Relaxed crystal structures

CuReO4 (I-4), relaxed in r2SCAN:
{"group": "I-4", "cell": {"a": 5.665, "c": 8.516}, "sites": [["Cu", "2a", 0, 0, 0], ["Re", "2c", 0, 0.5, 0.25], ["O", "8g", 0.0921, 0.2663, 0.1319]]}

AuReO4 (Cmcm), relaxed in r2SCAN:
{"group": "Cmcm", "cell": {"a": 7.173, "b": 6.228, "c": 9.056}, "sites": [["Au", "4a", 0, 0, 0], ["Re", "4c", 0, 0.4417, 0.25], ["O", "8f", 0, 0.2944, 0.0844], ["O", "8g", 0.1909, 0.6061, 0.25]]}

CuReO4 (Fd-3m), relaxed in r2SCAN:
{"group": "Fd-3m", "origin": 2, "cell": {"a": 8.604}, "sites": [["Cu", "8a", 0.125, 0.125, 0.125], ["Re", "8b", 0.375, 0.375, 0.375], ["O", "32e", 0.2581, 0.2581, 0.2581]]}

CrNbO4 (P-421m), relaxed in r2SCAN:
{"group": "P-42_1m", "cell": {"a": 4.653, "c": 6.017}, "sites": [["Cr", "2c", 0, 0.5, 0.1253], ["Nb", "2c", 0, 0.5, 0.6416], ["O", "4e", 0.1945, 0.6945, 0.3762], ["O", "4e", 0.1997, 0.6997, 0.8723]]}
